Relaxed structures from a DFT study of the reaction GeH3Cl(g) → GeH3* + Cl* (dissociative adsorption; the two halves go to facing atoms of two dimer rows) at whichever two nearby dimer atoms give the lowest path (bare Si and bare Si) on clean Si(001)-2×1

They can include metastable forms and reference structures, such as a clean host or a free molecule. Learned potentials proposed many of the starting structures, and made any amorphous part.

A slab (ClGeH35Si112), relaxed in r2SCAN+rVV10 with the first 64 atoms held:
149
Lattice="15.3748 0 0 0 15.3748 0 0 0 25" pbc="T T F"
H 1.922 0.789 6
H 5.766 0.789 6
H 9.609 0.789 6
H 13.453 0.789 6
H 1.922 3.055 6
H 5.766 3.055 6
H 9.609 3.055 6
H 13.453 3.055 6
H 1.922 4.633 6
H 5.766 4.633 6
H 9.609 4.633 6
H 13.453 4.633 6
H 1.922 6.899 6
H 5.766 6.899 6
H 9.609 6.899 6
H 13.453 6.899 6
H 1.922 8.476 6
H 5.766 8.476 6
H 9.609 8.476 6
H 13.453 8.476 6
H 1.922 10.742 6
H 5.766 10.742 6
H 9.609 10.742 6
H 13.453 10.742 6
H 1.922 12.32 6
H 5.766 12.32 6
H 9.609 12.32 6
H 13.453 12.32 6
H 1.922 14.586 6
H 5.766 14.586 6
H 9.609 14.586 6
H 13.453 14.586 6
Si 1.922 1.922 6.968
Si 5.766 1.922 6.968
Si 9.609 1.922 6.968
Si 13.453 1.922 6.968
Si 1.922 5.766 6.968
Si 5.766 5.766 6.968
Si 9.609 5.766 6.968
Si 13.453 5.766 6.968
Si 1.922 9.609 6.968
Si 5.766 9.609 6.968
Si 9.609 9.609 6.968
Si 13.453 9.609 6.968
Si 1.922 13.453 6.968
Si 5.766 13.453 6.968
Si 9.609 13.453 6.968
Si 13.453 13.453 6.968
Si 0 1.922 8.327
Si 3.844 1.922 8.327
Si 7.687 1.922 8.327
Si 11.531 1.922 8.327
Si 0 5.766 8.327
Si 3.844 5.766 8.327
Si 7.687 5.766 8.327
Si 11.531 5.766 8.327
Si 0 9.609 8.327
Si 3.844 9.609 8.327
Si 7.687 9.609 8.327
Si 11.531 9.609 8.327
Si 0 13.453 8.327
Si 3.844 13.453 8.327
Si 7.687 13.453 8.327
Si 11.531 13.453 8.327
Si 3.88 0 9.693
Si 7.652 0 9.695
Si 11.574 0 9.675
Si 15.329 0 9.676
Si 3.89 3.843 9.674
Si 7.649 3.844 9.679
Si 11.566 3.842 9.694
Si 15.343 3.842 9.692
Si 3.878 7.687 9.692
Si 7.64 7.688 9.687
Si 11.57 7.687 9.67
Si 15.331 7.687 9.673
Si 3.89 11.532 9.674
Si 7.649 11.53 9.679
Si 11.566 11.532 9.694
Si 15.343 11.533 9.692
Si 1.904 0.001 10.94
Si 9.628 -0.001 10.944
Si 1.941 3.844 10.942
Si 1.904 7.688 10.94
Si 9.616 7.687 10.925
Si 1.942 11.531 10.942
Si 9.598 3.846 10.954
Si 9.599 11.527 10.955
Si 13.45 0 11.13
Si 5.766 3.844 11.127
Si 13.449 7.687 11.118
Si 5.767 11.531 11.126
Si 5.765 0 11.158
Si 13.456 3.836 11.15
Si 5.759 7.688 11.158
Si 13.457 11.539 11.15
Si 1.92 1.922 12.268
Si 9.608 1.918 12.277
Si 1.922 5.767 12.269
Si 9.578 5.778 12.258
Si 1.923 9.608 12.269
Si 9.579 9.595 12.259
Si 1.92 13.454 12.268
Si 9.608 13.455 12.277
Si 13.467 5.774 12.533
Si 13.468 9.6 12.534
Si 5.762 1.935 12.55
Si 13.45 1.909 12.556
Si 5.767 5.75 12.55
Si 5.767 9.625 12.55
Si 5.763 13.44 12.55
Si 13.449 13.466 12.556
Si 0.105 1.807 13.804
Si 11.423 1.8 13.817
Si 3.735 2.036 13.804
Si 7.787 2.029 13.808
Si 3.739 5.655 13.801
Si 7.801 5.697 13.789
Si 11.425 5.812 13.752
Si 0.108 5.878 13.803
Si 0.109 9.495 13.804
Si 11.427 9.563 13.754
Si 3.739 9.722 13.802
Si 7.801 9.678 13.789
Si 3.736 13.341 13.803
Si 7.788 13.345 13.808
Si 0.105 13.566 13.803
Si 11.422 13.575 13.818
Si 2.863 0.001 14.536
Si 8.663 0 14.548
Si 0.98 3.841 14.535
Si 10.506 3.816 14.536
Si 2.865 7.689 14.536
Si 0.98 11.532 14.534
Si 10.506 11.56 14.537
Si 8.341 7.688 14.935
Si 10.749 7.687 15.012
Si 8.295 3.863 15.235
Si 8.296 11.511 15.235
Si 0.639 -0.001 15.265
Si 10.888 0.001 15.28
Si 3.201 3.847 15.262
Si 0.639 7.686 15.267
Si 3.202 11.531 15.261
Cl 7.611 7.689 16.886
H 13.093 7.57 17.215
Ge 11.569 7.669 17.237
H 11.156 8.952 17.949
H 10.999 6.464 17.977

A slab (ClGeH35Si112), relaxed in r2SCAN+rVV10 with the first 64 atoms held:
149
Lattice="15.3748 0 0 0 15.3748 0 0 0 25" pbc="T T F"
H 1.922 0.789 6
H 5.766 0.789 6
H 9.609 0.789 6
H 13.453 0.789 6
H 1.922 3.055 6
H 5.766 3.055 6
H 9.609 3.055 6
H 13.453 3.055 6
H 1.922 4.633 6
H 5.766 4.633 6
H 9.609 4.633 6
H 13.453 4.633 6
H 1.922 6.899 6
H 5.766 6.899 6
H 9.609 6.899 6
H 13.453 6.899 6
H 1.922 8.476 6
H 5.766 8.476 6
H 9.609 8.476 6
H 13.453 8.476 6
H 1.922 10.742 6
H 5.766 10.742 6
H 9.609 10.742 6
H 13.453 10.742 6
H 1.922 12.32 6
H 5.766 12.32 6
H 9.609 12.32 6
H 13.453 12.32 6
H 1.922 14.586 6
H 5.766 14.586 6
H 9.609 14.586 6
H 13.453 14.586 6
Si 1.922 1.922 6.968
Si 5.766 1.922 6.968
Si 9.609 1.922 6.968
Si 13.453 1.922 6.968
Si 1.922 5.766 6.968
Si 5.766 5.766 6.968
Si 9.609 5.766 6.968
Si 13.453 5.766 6.968
Si 1.922 9.609 6.968
Si 5.766 9.609 6.968
Si 9.609 9.609 6.968
Si 13.453 9.609 6.968
Si 1.922 13.453 6.968
Si 5.766 13.453 6.968
Si 9.609 13.453 6.968
Si 13.453 13.453 6.968
Si 0 1.922 8.327
Si 3.844 1.922 8.327
Si 7.687 1.922 8.327
Si 11.531 1.922 8.327
Si 0 5.766 8.327
Si 3.844 5.766 8.327
Si 7.687 5.766 8.327
Si 11.531 5.766 8.327
Si 0 9.609 8.327
Si 3.844 9.609 8.327
Si 7.687 9.609 8.327
Si 11.531 9.609 8.327
Si 0 13.453 8.327
Si 3.844 13.453 8.327
Si 7.687 13.453 8.327
Si 11.531 13.453 8.327
Si 3.861 0 9.687
Si 7.623 0 9.682
Si 11.546 0 9.688
Si 15.311 0 9.682
Si 3.903 3.842 9.679
Si 7.673 3.842 9.686
Si 11.589 3.844 9.688
Si 15.354 3.843 9.686
Si 3.859 7.687 9.685
Si 7.63 7.687 9.678
Si 11.561 7.687 9.678
Si 15.313 7.687 9.681
Si 3.903 11.533 9.679
Si 7.673 11.532 9.686
Si 11.588 11.53 9.688
Si 15.354 11.532 9.686
Si 1.89 0 10.942
Si 9.574 0 10.943
Si 1.95 3.843 10.94
Si 1.891 7.687 10.943
Si 9.591 7.687 10.923
Si 1.95 11.531 10.94
Si 9.634 3.848 10.956
Si 9.634 11.527 10.957
Si 5.739 0 11.145
Si 13.426 0 11.143
Si 5.79 3.835 11.131
Si 13.479 3.845 11.147
Si 5.742 7.687 11.133
Si 13.433 7.687 11.144
Si 5.79 11.539 11.131
Si 13.479 11.53 11.147
Si 1.925 1.922 12.268
Si 9.608 1.918 12.277
Si 1.923 5.764 12.269
Si 9.646 5.782 12.258
Si 1.923 9.611 12.268
Si 9.646 9.593 12.258
Si 1.925 13.452 12.268
Si 9.608 13.457 12.279
Si 5.751 5.759 12.529
Si 5.751 9.616 12.529
Si 5.769 1.923 12.554
Si 13.457 1.919 12.554
Si 13.45 5.765 12.555
Si 13.45 9.609 12.556
Si 5.769 13.451 12.554
Si 13.457 13.456 12.554
Si 7.793 5.793 13.746
Si 7.793 9.581 13.746
Si 0.112 1.813 13.807
Si 7.793 1.804 13.819
Si 3.74 2.032 13.803
Si 11.429 2.017 13.809
Si 3.738 5.654 13.803
Si 11.415 5.719 13.796
Si 0.107 5.871 13.803
Si 0.107 9.502 13.803
Si 3.738 9.722 13.803
Si 11.415 9.656 13.796
Si 3.741 13.343 13.804
Si 11.429 13.359 13.809
Si 0.112 13.559 13.807
Si 7.792 13.571 13.819
Si 2.866 0 14.54
Si 0.996 3.844 14.539
Si 8.728 3.809 14.54
Si 2.864 7.688 14.534
Si 0.996 11.529 14.539
Si 8.726 11.566 14.539
Si 10.528 0.001 14.553
Si 8.489 7.687 14.969
Si 10.89 7.687 14.992
Si 10.939 3.863 15.223
Si 10.938 11.513 15.221
Si 0.642 -0.001 15.262
Si 8.3 0 15.287
Si 3.221 3.844 15.267
Si 0.642 7.686 15.257
Si 3.222 11.532 15.268
Cl 7.697 7.687 16.894
Ge 11.622 7.686 17.252
H 13.15 7.673 17.27
H 11.102 6.447 17.97
H 11.122 8.935 17.966

A slab (ClGeH35Si112), relaxed in r2SCAN+rVV10 with the first 64 atoms held:
149
Lattice="15.3748 0 0 0 15.3748 0 0 0 25" pbc="T T F"
H 1.922 0.789 6
H 5.766 0.789 6
H 9.609 0.789 6
H 13.453 0.789 6
H 1.922 3.055 6
H 5.766 3.055 6
H 9.609 3.055 6
H 13.453 3.055 6
H 1.922 4.633 6
H 5.766 4.633 6
H 9.609 4.633 6
H 13.453 4.633 6
H 1.922 6.899 6
H 5.766 6.899 6
H 9.609 6.899 6
H 13.453 6.899 6
H 1.922 8.476 6
H 5.766 8.476 6
H 9.609 8.476 6
H 13.453 8.476 6
H 1.922 10.742 6
H 5.766 10.742 6
H 9.609 10.742 6
H 13.453 10.742 6
H 1.922 12.32 6
H 5.766 12.32 6
H 9.609 12.32 6
H 13.453 12.32 6
H 1.922 14.586 6
H 5.766 14.586 6
H 9.609 14.586 6
H 13.453 14.586 6
Si 1.922 1.922 6.968
Si 5.766 1.922 6.968
Si 9.609 1.922 6.968
Si 13.453 1.922 6.968
Si 1.922 5.766 6.968
Si 5.766 5.766 6.968
Si 9.609 5.766 6.968
Si 13.453 5.766 6.968
Si 1.922 9.609 6.968
Si 5.766 9.609 6.968
Si 9.609 9.609 6.968
Si 13.453 9.609 6.968
Si 1.922 13.453 6.968
Si 5.766 13.453 6.968
Si 9.609 13.453 6.968
Si 13.453 13.453 6.968
Si 0 1.922 8.327
Si 3.844 1.922 8.327
Si 7.687 1.922 8.327
Si 11.531 1.922 8.327
Si 0 5.766 8.327
Si 3.844 5.766 8.327
Si 7.687 5.766 8.327
Si 11.531 5.766 8.327
Si 0 9.609 8.327
Si 3.844 9.609 8.327
Si 7.687 9.609 8.327
Si 11.531 9.609 8.327
Si 0 13.453 8.327
Si 3.844 13.453 8.327
Si 7.687 13.453 8.327
Si 11.531 13.453 8.327
Si 3.861 0 9.687
Si 7.623 0 9.682
Si 11.546 0 9.688
Si 15.311 0 9.682
Si 3.903 3.842 9.679
Si 7.673 3.842 9.686
Si 11.589 3.844 9.688
Si 15.354 3.843 9.686
Si 3.859 7.687 9.685
Si 7.63 7.687 9.678
Si 11.561 7.687 9.678
Si 15.313 7.687 9.681
Si 3.902 11.533 9.679
Si 7.673 11.532 9.686
Si 11.589 11.53 9.688
Si 15.354 11.532 9.686
Si 1.89 0 10.941
Si 9.574 0 10.944
Si 1.95 3.843 10.94
Si 1.891 7.687 10.943
Si 9.592 7.687 10.923
Si 1.95 11.532 10.94
Si 9.634 3.848 10.956
Si 9.634 11.527 10.957
Si 5.739 0 11.145
Si 13.426 0 11.143
Si 5.79 3.835 11.131
Si 13.479 3.845 11.146
Si 5.742 7.687 11.133
Si 13.433 7.687 11.144
Si 5.79 11.539 11.131
Si 13.479 11.53 11.147
Si 1.925 1.922 12.268
Si 9.608 1.919 12.278
Si 1.923 5.764 12.269
Si 9.647 5.782 12.258
Si 1.923 9.611 12.268
Si 9.647 9.593 12.258
Si 1.925 13.453 12.268
Si 9.609 13.456 12.279
Si 5.751 5.759 12.529
Si 5.751 9.616 12.529
Si 5.768 1.923 12.554
Si 13.457 1.919 12.554
Si 13.45 5.765 12.555
Si 13.45 9.609 12.556
Si 5.768 13.451 12.553
Si 13.458 13.455 12.553
Si 7.794 5.793 13.746
Si 7.793 9.581 13.746
Si 0.112 1.813 13.806
Si 7.793 1.805 13.819
Si 3.74 2.031 13.804
Si 11.43 2.017 13.809
Si 3.739 5.654 13.803
Si 11.415 5.719 13.796
Si 0.106 5.871 13.803
Si 0.107 9.502 13.803
Si 3.738 9.722 13.803
Si 11.415 9.656 13.796
Si 3.74 13.344 13.805
Si 11.43 13.359 13.81
Si 0.112 13.559 13.807
Si 7.792 13.569 13.819
Si 2.863 0 14.541
Si 0.996 3.844 14.539
Si 8.728 3.809 14.54
Si 2.864 7.688 14.534
Si 0.996 11.529 14.539
Si 8.727 11.565 14.54
Si 10.529 0.001 14.554
Si 8.49 7.687 14.969
Si 10.89 7.687 14.992
Si 10.94 3.863 15.224
Si 10.939 11.513 15.222
Si 0.639 -0.001 15.263
Si 8.301 0 15.283
Si 3.221 3.843 15.267
Si 0.642 7.686 15.256
Si 3.221 11.532 15.268
Cl 7.698 7.687 16.894
Ge 11.623 7.686 17.252
H 13.15 7.675 17.27
H 11.103 6.448 17.971
H 11.121 8.936 17.966

A slab (ClGeH35Si112), relaxed in r2SCAN+rVV10 with the first 64 atoms held:
149
Lattice="15.3748 0 0 0 15.3748 0 0 0 25" pbc="T T F"
H 1.922 0.789 6
H 5.766 0.789 6
H 9.609 0.789 6
H 13.453 0.789 6
H 1.922 3.055 6
H 5.766 3.055 6
H 9.609 3.055 6
H 13.453 3.055 6
H 1.922 4.633 6
H 5.766 4.633 6
H 9.609 4.633 6
H 13.453 4.633 6
H 1.922 6.899 6
H 5.766 6.899 6
H 9.609 6.899 6
H 13.453 6.899 6
H 1.922 8.476 6
H 5.766 8.476 6
H 9.609 8.476 6
H 13.453 8.476 6
H 1.922 10.742 6
H 5.766 10.742 6
H 9.609 10.742 6
H 13.453 10.742 6
H 1.922 12.32 6
H 5.766 12.32 6
H 9.609 12.32 6
H 13.453 12.32 6
H 1.922 14.586 6
H 5.766 14.586 6
H 9.609 14.586 6
H 13.453 14.586 6
Si 1.922 1.922 6.968
Si 5.766 1.922 6.968
Si 9.609 1.922 6.968
Si 13.453 1.922 6.968
Si 1.922 5.766 6.968
Si 5.766 5.766 6.968
Si 9.609 5.766 6.968
Si 13.453 5.766 6.968
Si 1.922 9.609 6.968
Si 5.766 9.609 6.968
Si 9.609 9.609 6.968
Si 13.453 9.609 6.968
Si 1.922 13.453 6.968
Si 5.766 13.453 6.968
Si 9.609 13.453 6.968
Si 13.453 13.453 6.968
Si 0 1.922 8.327
Si 3.844 1.922 8.327
Si 7.687 1.922 8.327
Si 11.531 1.922 8.327
Si 0 5.766 8.327
Si 3.844 5.766 8.327
Si 7.687 5.766 8.327
Si 11.531 5.766 8.327
Si 0 9.609 8.327
Si 3.844 9.609 8.327
Si 7.687 9.609 8.327
Si 11.531 9.609 8.327
Si 0 13.453 8.327
Si 3.844 13.453 8.327
Si 7.687 13.453 8.327
Si 11.531 13.453 8.327
Si 3.86 0 9.686
Si 7.623 0 9.682
Si 11.546 0 9.688
Si 15.31 0 9.683
Si 3.903 3.842 9.678
Si 7.674 3.843 9.686
Si 11.591 3.844 9.688
Si 15.355 3.843 9.686
Si 3.859 7.687 9.683
Si 7.629 7.687 9.678
Si 11.559 7.687 9.68
Si 15.312 7.687 9.683
Si 3.903 11.533 9.678
Si 7.675 11.532 9.686
Si 11.591 11.531 9.688
Si 15.355 11.532 9.686
Si 1.89 0 10.941
Si 9.575 0 10.943
Si 1.951 3.842 10.939
Si 1.891 7.687 10.942
Si 9.589 7.687 10.925
Si 1.951 11.532 10.938
Si 9.637 3.848 10.955
Si 9.637 11.528 10.955
Si 5.738 0 11.143
Si 13.424 0 11.146
Si 5.791 3.837 11.13
Si 13.48 3.844 11.147
Si 5.741 7.687 11.132
Si 13.431 7.687 11.146
Si 5.791 11.538 11.13
Si 13.48 11.531 11.147
Si 1.925 1.922 12.267
Si 9.609 1.92 12.277
Si 1.924 5.763 12.267
Si 9.643 5.78 12.259
Si 1.925 9.611 12.266
Si 9.643 9.595 12.259
Si 1.925 13.452 12.268
Si 9.609 13.456 12.278
Si 5.75 5.759 12.529
Si 5.75 9.615 12.529
Si 5.767 1.923 12.551
Si 13.455 1.92 12.558
Si 13.452 5.764 12.556
Si 13.452 9.611 12.557
Si 5.767 13.451 12.55
Si 13.455 13.454 12.557
Si 7.791 5.805 13.746
Si 7.791 9.569 13.746
Si 0.113 1.813 13.807
Si 7.791 1.807 13.814
Si 3.74 2.033 13.802
Si 11.426 2.022 13.814
Si 3.738 5.655 13.803
Si 11.416 5.703 13.797
Si 0.11 5.872 13.802
Si 0.11 9.501 13.802
Si 3.738 9.721 13.803
Si 11.415 9.672 13.797
Si 3.741 13.343 13.802
Si 11.426 13.355 13.814
Si 0.113 13.559 13.807
Si 7.79 13.568 13.814
Si 2.866 0 14.538
Si 0.998 3.845 14.539
Si 8.717 3.815 14.538
Si 2.86 7.688 14.533
Si 0.998 11.528 14.539
Si 8.716 11.559 14.538
Si 10.528 0.001 14.553
Si 10.857 7.688 14.948
Si 8.449 7.687 15.002
Si 10.926 3.861 15.238
Si 10.926 11.514 15.237
Si 0.643 -0.001 15.263
Si 8.299 0 15.278
Si 3.224 3.843 15.269
Si 0.639 7.686 15.259
Si 3.224 11.532 15.269
Cl 11.557 7.688 16.909
H 6.017 7.687 17.089
Ge 7.542 7.687 17.193
H 7.987 6.439 17.947
H 7.987 8.934 17.948
